Relaxed structures: P-3m1 BaMg2As2(0001) on Fd-3m Si(110)

5 cells of BaMg2As2(0001) on 4 of Si(110), with [1-100] along [1-10]; the film is strained by −0.8% and −2.8% in the plane and +1.1% along its normal. The learned potential PET-MAD placed the film on the substrate, for up to three pairs of terminations. DFT then relaxed up to 6 Å on each side of the interface, with the rest of the substrate held and the rest of the film rigid, and the same atoms of each slab alone.

The interface (30 As, 15 Ba, 8 H, 30 Mg and 96 Si atoms), relaxed in r2SCAN+rVV10:
179
Lattice="-7.6806 0 0 -3.8403 -10.862 0 0 0 60.48" pbc="T T F"
H -7.673 -8.639 7.292
H -3.832 -8.639 7.292
H -9.589 -6.282 7.292
H -5.749 -6.282 7.292
H -7.673 -3.208 7.292
H -3.832 -3.208 7.292
H -5.749 -0.851 7.292
H -1.909 -0.851 7.292
Si -9.593 -10.842 8.507
Si -5.753 -10.842 8.507
Si -7.672 -9.507 8.508
Si -3.832 -9.507 8.508
Si -5.753 -5.411 8.507
Si -1.913 -5.411 8.507
Si -7.672 -4.076 8.508
Si -3.832 -4.076 8.508
Si -7.675 -8.139 10.408
Si -3.834 -8.139 10.408
Si -9.594 -6.785 10.406
Si -5.754 -6.785 10.406
Si -7.675 -2.708 10.408
Si -3.835 -2.708 10.408
Si -5.754 -1.354 10.406
Si -1.913 -1.354 10.406
Si -9.598 -10.858 12.322
Si -5.758 -10.858 12.322
Si -7.677 -9.503 12.32
Si -3.836 -9.503 12.32
Si -9.598 -5.427 12.322
Si -5.758 -5.427 12.322
Si -7.677 -4.072 12.32
Si -3.836 -4.072 12.32
Si -7.681 -8.146 14.235
Si -3.84 -8.146 14.235
Si -9.601 -6.789 14.235
Si -5.76 -6.789 14.235
Si -7.681 -2.716 14.235
Si -3.84 -2.716 14.235
Si -5.76 -1.358 14.235
Si -1.92 -1.358 14.235
Si -7.681 -9.504 16.155
Si -3.84 -9.504 16.155
Si -5.76 -5.431 16.155
Si -1.92 -5.431 16.155
Si -7.681 -4.073 16.155
Si -3.84 -4.073 16.155
Si -5.76 0 16.155
Si -1.92 0 16.155
Si -7.681 -8.146 18.075
Si -3.84 -8.146 18.075
Si -9.601 -6.789 18.075
Si -5.76 -6.789 18.075
Si -7.681 -2.716 18.075
Si -3.84 -2.716 18.075
Si -5.76 -1.358 18.075
Si -1.92 -1.358 18.075
Si -7.681 -9.504 19.995
Si -3.84 -9.504 19.995
Si -5.76 -5.431 19.995
Si -1.92 -5.431 19.995
Si -7.681 -4.073 19.995
Si -3.84 -4.073 19.995
Si -5.76 0 19.995
Si -1.92 0 19.995
Si -7.681 -8.146 21.915
Si -3.84 -8.146 21.915
Si -9.601 -6.789 21.915
Si -5.76 -6.789 21.915
Si -7.681 -2.716 21.915
Si -3.84 -2.716 21.915
Si -5.76 -1.358 21.915
Si -1.92 -1.358 21.915
Si -7.681 -9.504 23.835
Si -3.84 -9.504 23.835
Si -5.76 -5.431 23.835
Si -1.92 -5.431 23.835
Si -7.681 -4.073 23.835
Si -3.84 -4.073 23.835
Si -5.76 0 23.835
Si -1.92 0 23.835
Si -7.685 -8.13 25.729
Si -9.612 -6.789 25.735
Si -5.76 -6.786 25.74
Si -5.776 -1.382 25.728
Si -1.904 -1.363 25.737
Si -3.846 -8.17 25.83
Si -7.687 -2.745 25.826
Si -3.838 -2.711 25.785
Si -9.58 -10.858 27.618
Si -7.683 -9.501 27.604
Si -1.95 -0.011 27.64
Si -9.594 -5.454 27.66
Si -5.78 -5.418 27.656
Si -3.839 -4.112 27.692
Si -3.843 -9.52 27.821
Si -7.701 -4.063 27.834
Si -5.822 -6.965 29.349
Si -5.704 -1.431 29.421
Si -7.723 -8.26 29.56
Si -9.507 -6.704 29.595
Si -2.04 -1.281 29.582
Si -3.772 -8.033 29.745
Si -3.808 -2.849 29.699
Si -7.742 -2.497 29.751
Mg -8.95 -4.827 31.504
Mg -5.424 -10.845 31.751
Mg -5.348 -6.346 31.793
Mg -8.727 -8.783 31.891
As -3.846 -4.097 31.895
Mg -5.235 -1.818 31.959
As -3.824 -8.695 32.142
As -7.789 -2.399 32.325
As -7.673 -6.537 33.022
As -7.707 -10.851 33.115
Ba -2.58 -6.558 34.736
Ba -6.43 -4.283 34.744
Ba -2.554 -2.284 34.689
Ba -10.327 -10.843 34.771
Ba -6.342 -8.682 34.824
As -8.963 -8.696 36.892
As -5.123 -6.524 36.892
As -8.963 -4.351 36.892
As -5.123 -2.179 36.892
As -1.283 -0.006 36.892
Mg -3.832 -8.696 37.697
Mg -7.672 -6.524 37.697
Mg -3.832 -4.351 37.697
Mg -7.672 -2.179 37.697
Mg -3.832 -0.007 37.697
Mg -8.973 -8.698 39.602
Mg -5.133 -6.526 39.602
Mg -8.973 -4.353 39.602
Mg -5.133 -2.181 39.602
Mg -1.293 -0.008 39.602
As -3.841 -8.697 40.409
As -7.681 -6.525 40.409
As -3.841 -4.352 40.409
As -7.681 -2.18 40.409
As -3.841 -0.008 40.409
Ba -6.402 -8.697 42.559
Ba -2.562 -6.524 42.559
Ba -6.402 -4.352 42.559
Ba -2.562 -2.18 42.559
Ba -6.402 -0.007 42.559
As -8.963 -8.696 44.709
As -5.123 -6.524 44.709
As -8.963 -4.351 44.709
As -5.123 -2.179 44.709
As -1.283 -0.006 44.709
Mg -3.832 -8.696 45.514
Mg -7.672 -6.524 45.514
Mg -3.832 -4.351 45.514
Mg -7.672 -2.179 45.514
Mg -3.832 -0.007 45.514
Mg -8.973 -8.698 47.42
Mg -5.133 -6.526 47.42
Mg -8.973 -4.353 47.42
Mg -5.133 -2.181 47.42
Mg -1.293 -0.008 47.42
As -3.841 -8.697 48.226
As -7.681 -6.525 48.226
As -3.841 -4.352 48.226
As -7.681 -2.18 48.226
As -3.841 -0.008 48.226
Ba -6.39 -8.695 50.362
Ba -2.55 -6.523 50.362
Ba -6.39 -4.351 50.362
Ba -2.55 -2.178 50.362
Ba -6.39 -0.006 50.362
As -8.953 -8.702 52.58
As -5.113 -6.53 52.58
As -8.953 -4.357 52.58
As -5.113 -2.185 52.58
As -1.273 -0.012 52.58
Mg -3.821 -8.7 53.193
Mg -7.661 -6.527 53.193
Mg -3.821 -4.355 53.193
Mg -7.661 -2.183 53.193
Mg -3.821 -0.01 53.193

The strained slab of P-3m1 BaMg2As2(0001) alone (30 As, 15 Ba and 30 Mg atoms), relaxed in r2SCAN+rVV10:
75
Lattice="-7.6806 0 0 -3.8403 -10.862 0 0 0 34.56" pbc="T T F"
Mg -5.152 -10.815 6.646
Mg -8.992 -8.641 6.646
Mg -5.152 -6.47 6.645
Mg -8.994 -4.297 6.646
Mg -5.153 -2.127 6.644
As -7.699 -10.815 7.266
As -3.858 -8.643 7.264
As -7.698 -6.469 7.266
As -3.858 -4.298 7.262
As -7.699 -2.125 7.265
Ba -10.255 -10.813 9.48
Ba -6.414 -8.64 9.479
Ba -2.574 -6.467 9.479
Ba -6.416 -4.296 9.477
Ba -2.575 -2.122 9.481
As -5.122 -10.814 11.615
As -8.963 -8.642 11.615
As -5.122 -6.469 11.615
As -8.963 -4.297 11.615
As -5.122 -2.124 11.615
Mg -7.671 -10.814 12.42
Mg -3.831 -8.642 12.42
Mg -7.672 -6.47 12.42
Mg -3.831 -4.297 12.42
Mg -7.672 -2.125 12.42
Mg -5.132 -10.816 14.325
Mg -8.973 -8.644 14.325
Mg -5.132 -6.471 14.325
Mg -8.973 -4.299 14.325
Mg -5.132 -2.126 14.325
As -7.681 -10.815 15.132
As -3.84 -8.643 15.132
As -7.681 -6.471 15.132
As -3.84 -4.298 15.132
As -7.681 -2.126 15.132
Ba -10.241 -10.815 17.282
Ba -6.401 -8.643 17.282
Ba -2.561 -6.47 17.282
Ba -6.401 -4.298 17.282
Ba -2.561 -2.125 17.282
As -5.122 -10.814 19.432
As -8.963 -8.642 19.432
As -5.122 -6.469 19.432
As -8.963 -4.297 19.432
As -5.122 -2.124 19.432
Mg -7.671 -10.814 20.237
Mg -3.831 -8.642 20.237
Mg -7.672 -6.47 20.237
Mg -3.831 -4.297 20.237
Mg -7.672 -2.125 20.237
Mg -5.132 -10.816 22.143
Mg -8.973 -8.644 22.143
Mg -5.132 -6.471 22.143
Mg -8.973 -4.299 22.143
Mg -5.132 -2.126 22.143
As -7.681 -10.815 22.949
As -3.84 -8.643 22.949
As -7.681 -6.471 22.949
As -3.84 -4.298 22.949
As -7.681 -2.126 22.949
Ba -10.23 -10.813 25.085
Ba -6.389 -8.641 25.085
Ba -2.549 -6.468 25.085
Ba -6.389 -4.296 25.085
Ba -2.549 -2.124 25.085
As -5.112 -10.82 27.303
As -8.953 -8.648 27.303
As -5.112 -6.475 27.303
As -8.953 -4.303 27.303
As -5.112 -2.13 27.303
Mg -7.66 -10.818 27.916
Mg -3.82 -8.645 27.916
Mg -7.66 -6.473 27.916
Mg -3.82 -4.301 27.916
Mg -7.66 -2.128 27.916
